Relaxed structures from a DFT study of these cases:
- Ta in place of one Cu atom in the top plane of the Cu(110) surface
- Ta in place of one Cu atom 1.2 Å below the Cu(110) surface
- Ta in place of one Cu atom 2.5 Å below the Cu(110) surface
- Ta in place of one Cu atom 3.7 Å below the Cu(110) surface

They can include metastable forms, forms that only their symmetry keeps from distorting, and reference structures, such as a clean host or a free molecule. Many lattices were held, and may come from another functional. Learned potentials proposed many of the starting structures, and made any amorphous part.

A slab (53 Cu and 1 Ta atoms), relaxed in rev-vdW-DF2 with the first 18 atoms held:
54
Lattice="7.6515 0 0 -2.5505 7.2139 0 0 0 23.7" pbc="T T F"
Cu 0 0 5.5
Cu 3.401 1.202 5.5
Cu -0.85 2.405 5.5
Cu 2.551 3.607 5.5
Cu -1.7 4.809 5.5
Cu 1.7 6.012 5.5
Cu 5.526 0.601 6.775
Cu 1.275 1.803 6.775
Cu 4.676 3.006 6.775
Cu 0.425 4.208 6.775
Cu 3.826 5.41 6.775
Cu -0.425 6.613 6.775
Cu 0 0 8.05
Cu 3.401 1.202 8.05
Cu -0.85 2.405 8.05
Cu 2.551 3.607 8.05
Cu -1.7 4.809 8.05
Cu 1.7 6.012 8.05
Cu 5.531 0.604 9.329
Cu 1.277 1.805 9.327
Cu 4.678 3.004 9.325
Cu 0.423 4.21 9.325
Cu 3.825 5.409 9.327
Cu -0.43 6.61 9.329
Cu 0 0 10.603
Cu 3.402 1.201 10.602
Cu 6.799 2.406 10.604
Cu 2.551 3.607 10.601
Cu -1.697 4.807 10.604
Cu 1.699 6.012 10.602
Cu 5.526 0.603 11.883
Cu 1.264 1.797 11.877
Cu 4.674 3.002 11.884
Cu 0.427 4.211 11.884
Cu 3.837 5.416 11.877
Cu -0.424 6.61 11.883
Cu 3.39 1.2 13.139
Cu -0.848 2.41 13.144
Cu 2.551 3.607 13.127
Cu 5.949 4.804 13.144
Cu 1.711 6.013 13.14
Cu 0 0 13.184
Cu 5.506 0.613 14.481
Cu 1.285 1.821 14.483
Cu 4.661 2.996 14.465
Cu 0.44 4.217 14.465
Cu 3.817 5.393 14.485
Cu -0.405 6.6 14.48
Cu 3.372 1.189 15.644
Cu 6.787 2.436 15.64
Cu 2.55 3.607 15.628
Cu -1.686 4.778 15.64
Cu 1.728 6.025 15.644
Ta 0.001 0 15.749

A slab (53 Cu and 1 Ta atoms), relaxed in rev-vdW-DF2 with the first 18 atoms held:
54
Lattice="7.6515 0 0 -2.5505 7.2139 0 0 0 23.7" pbc="T T F"
Cu 0 0 5.5
Cu 3.401 1.202 5.5
Cu -0.85 2.405 5.5
Cu 2.551 3.607 5.5
Cu -1.7 4.809 5.5
Cu 1.7 6.012 5.5
Cu 5.526 0.601 6.775
Cu 1.275 1.803 6.775
Cu 4.676 3.006 6.775
Cu 0.425 4.208 6.775
Cu 3.826 5.41 6.775
Cu -0.425 6.613 6.775
Cu 0 0 8.05
Cu 3.401 1.202 8.05
Cu -0.85 2.405 8.05
Cu 2.551 3.607 8.05
Cu -1.7 4.809 8.05
Cu 1.7 6.012 8.05
Cu 5.526 0.602 9.329
Cu 1.281 1.801 9.335
Cu 4.676 3.006 9.329
Cu 0.425 4.209 9.319
Cu 3.826 5.41 9.329
Cu -0.431 6.616 9.335
Cu 0.003 0 10.618
Cu 3.397 1.201 10.618
Cu -0.833 2.409 10.592
Cu 2.551 3.605 10.608
Cu -1.701 4.81 10.608
Cu 1.684 6.008 10.592
Cu 5.527 0.601 11.867
Cu 1.281 1.802 11.923
Cu 4.689 2.997 11.881
Cu 0.425 4.209 11.896
Cu 3.813 5.418 11.881
Cu -0.431 6.613 11.923
Cu 6.802 2.38 13.147
Cu 1.7 6.037 13.146
Cu 0.005 0 13.177
Cu 3.396 1.201 13.177
Cu 2.577 3.598 13.162
Cu 5.925 4.817 13.162
Cu 5.526 0.601 14.444
Cu 4.693 3.001 14.467
Cu 3.808 5.414 14.467
Cu 1.288 1.783 14.579
Ta 0.425 4.208 14.579
Cu -0.438 6.633 14.58
Cu 3.458 1.214 15.677
Cu 6.717 2.356 15.745
Cu 1.787 6.06 15.745
Cu 5.043 7.202 15.677
Cu 2.644 3.61 15.757
Cu 5.858 4.805 15.757

A slab (53 Cu and 1 Ta atoms), relaxed in rev-vdW-DF2 with the first 18 atoms held:
54
Lattice="7.6515 0 0 -2.5505 7.2139 0 0 0 23.7" pbc="T T F"
Cu 0 0 5.5
Cu 3.401 1.202 5.5
Cu -0.85 2.405 5.5
Cu 2.551 3.607 5.5
Cu -1.7 4.809 5.5
Cu 1.7 6.012 5.5
Cu 5.526 0.601 6.775
Cu 1.275 1.803 6.775
Cu 4.676 3.006 6.775
Cu 0.425 4.208 6.775
Cu 3.826 5.41 6.775
Cu -0.425 6.613 6.775
Cu 0 0 8.05
Cu 3.401 1.202 8.05
Cu -0.85 2.405 8.05
Cu 2.551 3.607 8.05
Cu -1.7 4.809 8.05
Cu 1.7 6.012 8.05
Cu 5.521 0.603 9.326
Cu 1.266 1.801 9.316
Cu 4.679 3.004 9.333
Cu 0.422 4.21 9.333
Cu 3.835 5.413 9.316
Cu -0.419 6.611 9.326
Cu 0 0 10.593
Cu 3.388 1.207 10.597
Cu -0.847 2.402 10.616
Cu 2.551 3.607 10.584
Cu 5.948 4.812 10.616
Cu 1.713 6.007 10.597
Cu 5.489 0.605 11.884
Cu 1.3 1.834 11.886
Cu 4.663 3.001 11.893
Cu 0.438 4.213 11.893
Cu 3.801 5.38 11.886
Cu -0.388 6.608 11.884
Cu 3.394 1.201 13.18
Cu 6.784 2.433 13.158
Cu 2.551 3.607 13.183
Cu -1.682 4.781 13.158
Cu 1.707 6.012 13.18
Ta 0 0 13.253
Cu 1.309 1.845 14.537
Cu 4.655 2.994 14.5
Cu 0.446 4.22 14.5
Cu 3.792 5.369 14.537
Cu 5.474 0.594 14.554
Cu -0.373 6.62 14.554
Cu -0.851 2.411 15.626
Cu 5.952 4.804 15.626
Cu 3.399 1.213 15.711
Cu 2.55 3.607 15.729
Cu 1.702 6.001 15.712
Cu 0 0 15.771

A slab (53 Cu and 1 Ta atoms), relaxed in rev-vdW-DF2 with the first 18 atoms held:
54
Lattice="7.6515 0 0 -2.5505 7.2139 0 0 0 23.7" pbc="T T F"
Cu 0 0 5.5
Cu 3.401 1.202 5.5
Cu -0.85 2.405 5.5
Cu 2.551 3.607 5.5
Cu -1.7 4.809 5.5
Cu 1.7 6.012 5.5
Cu 5.526 0.601 6.775
Cu 1.275 1.803 6.775
Cu 4.676 3.006 6.775
Cu 0.425 4.208 6.775
Cu 3.826 5.41 6.775
Cu -0.425 6.613 6.775
Cu 0 0 8.05
Cu 3.401 1.202 8.05
Cu -0.85 2.405 8.05
Cu 2.551 3.607 8.05
Cu -1.7 4.809 8.05
Cu 1.7 6.012 8.05
Cu 5.541 0.596 9.327
Cu 1.275 1.803 9.313
Cu 4.662 3.011 9.327
Cu 0.425 4.21 9.35
Cu 3.826 5.41 9.318
Cu -0.425 6.611 9.35
Cu 3.449 1.19 10.616
Cu 6.753 2.416 10.617
Cu 2.57 3.645 10.616
Cu 5.939 4.804 10.631
Cu 1.712 6.016 10.631
Cu 5.082 7.176 10.616
Cu 5.545 0.601 11.935
Ta 1.276 1.803 11.941
Cu 4.658 3.004 11.935
Cu 0.41 4.235 11.933
Cu 3.826 5.41 11.933
Cu -0.41 6.585 11.933
Cu 3.459 1.197 13.25
Cu 6.745 2.407 13.249
Cu 5.93 4.796 13.213
Cu 1.722 6.023 13.213
Cu 2.584 3.651 13.255
Cu 5.068 7.168 13.254
Cu 0.427 4.199 14.514
Cu -0.426 6.62 14.514
Cu 5.546 0.595 14.597
Cu 1.276 1.803 14.59
Cu 4.657 3.01 14.597
Cu 3.826 5.41 14.606
Cu 3.395 1.192 15.739
Cu -0.843 2.414 15.738
Cu -1.664 4.82 15.698
Cu 1.665 5.999 15.698
Cu 0.037 0.002 15.763
Cu 2.515 3.603 15.763
